Relaxed surfaces of LiGaTe2 (I-42d)

Miller indices refer to the conventional cell with roughly a = 6.3 Å, c = 11.7 Å. A slab's termination, or an adsorbate's site, needn't be the most stable one. Unless it was free, the lattice is the bulk crystal's, which may come from another functional.

A (103) slab (8 Ga, 8 Li and 16 Te atoms), relaxed in r2SCAN+rVV10 with the first 12 atoms held:
32
Lattice="6.334 0 0 -3.167 11.1721 0 0 0 27.2239" pbc="T T F"
Li 3.167 0.399 11.295
Te 1.583 2.601 11.661
Ga 3.167 4.638 12.128
Te 1.681 6.758 12.545
Ga 3.167 8.878 12.962
Te 1.583 10.915 13.429
Li 0 1.945 13.795
Te 4.653 4.065 14.211
Li 0 6.185 14.628
Te -1.583 8.387 14.993
Ga 0 10.424 15.461
Te 1.681 1.372 15.877
Te 1.113 3.66 7.26
Li 3.18 2.031 7.437
Te 1.427 8.044 7.971
Li 2.699 5.643 8.241
Te 4.885 0.947 9.231
Ga 2.689 9.732 9.244
Ga 0.128 3.111 9.54
Te 4.735 5.07 10.062
Li 0.094 7.257 10.275
Te -1.661 9.405 10.868
Ga 3.214 3.421 16.313
Te 1.693 5.582 16.705
Li 3.229 7.795 17.294
Te 1.533 9.942 17.524
Li 0.142 0.94 18.19
Ga -0.35 5.269 18.206
Te 4.659 3.093 18.473
Ga -0.459 9.614 19.146
Te -1.424 7.204 19.467
Te 1.479 0.119 20.394

A (312) slab (12 Ga, 12 Li and 24 Te atoms), relaxed in r2SCAN+rVV10 with the first 24 atoms held:
48
Lattice="7.3896 0 0 -3.4687 16.8313 0 0 0 27.9182" pbc="T T F"
Te 5.885 2.568 11.309
Te -0.607 6.869 11.367
Te 1.437 15.119 11.425
Te 0.373 11.004 11.483
Li 4.675 0.632 12.818
Li 5.655 4.84 12.818
Ga -0.754 9.048 12.818
Ga 0.226 13.256 12.818
Te -2.258 14 13.205
Te 2.107 1.469 13.263
Te 4.151 9.719 13.321
Te 3.088 5.604 13.379
Ga 1.96 3.648 14.714
Ga 2.941 7.856 14.714
Li 3.921 12.064 14.714
Li -2.488 16.272 14.714
Te 0.456 8.601 15.1
Te -0.524 4.32 15.217
Te 1.353 12.901 15.159
Te 5.802 0.204 15.275
Ga 5.655 2.457 16.61
Li -0.754 6.664 16.61
Li 0.226 10.872 16.61
Ga 1.206 15.08 16.61
Te 4.94 1.013 7.243
Li 0.162 1.372 7.931
Li 0.441 15.908 8.996
Te 3.756 12.44 9.108
Ga 4.367 2.359 9.234
Te 2.032 3.501 9.326
Li -1.253 11.481 9.465
Te -2.281 16.306 9.612
Ga 3.899 14.268 10.891
Ga 0.979 1.698 10.951
Li 3.037 10.656 11.027
Li 1.75 5.782 11.064
Te 4.088 7.559 17.006
Te 3.152 3.094 17.103
Te -2.345 11.552 17.134
Te -1.233 15.901 17.202
Ga -2.787 13.96 17.79
Li 2.773 5.622 18.357
Ga 3.75 9.668 18.581
Te 2.409 14.66 18.86
Te 0.218 5.961 19.084
Te 1.343 10.461 19.145
Ga -0.126 8.382 19.563
Te 5.078 9.122 20.705

A (100) slab (8 Ga, 8 Li and 16 Te atoms), relaxed in r2SCAN+rVV10:
32
Lattice="6.334 0 0 0 11.7553 0 0 0 26.928" pbc="T T F"
Te 4.527 9.983 6.949
Te 1.616 1.294 7.256
Li 2.993 8.345 8.368
Ga 3.342 11.564 8.516
Li 5.89 9.198 9.091
Ga 0.412 2.351 9.199
Te 1.505 4.505 10.084
Te 4.707 1.283 10.307
Te 1.802 10.103 10.284
Te 4.662 7.125 10.44
Li 3.114 2.968 11.755
Ga 0.026 5.71 11.888
Li 0.015 11.509 11.909
Ga 3.15 8.594 11.974
Te 4.86 4.218 13.413
Te 1.651 1.325 13.459
Te 1.516 7.203 13.469
Te 4.641 10.096 13.515
Ga 0.017 2.717 14.954
Li 3.152 5.631 15.019
Ga 3.141 11.588 15.04
Li 0.053 8.845 15.173
Te 4.839 1.247 16.488
Te 1.365 4.226 16.644
Te 4.794 7.16 16.621
Te 1.662 10.383 16.844
Ga 2.755 8.229 17.729
Li 3.611 3.32 17.837
Ga 6.159 5.686 18.412
Li 0.174 2.467 18.56
Te 1.551 7.172 19.672
Te 4.974 4.105 19.979
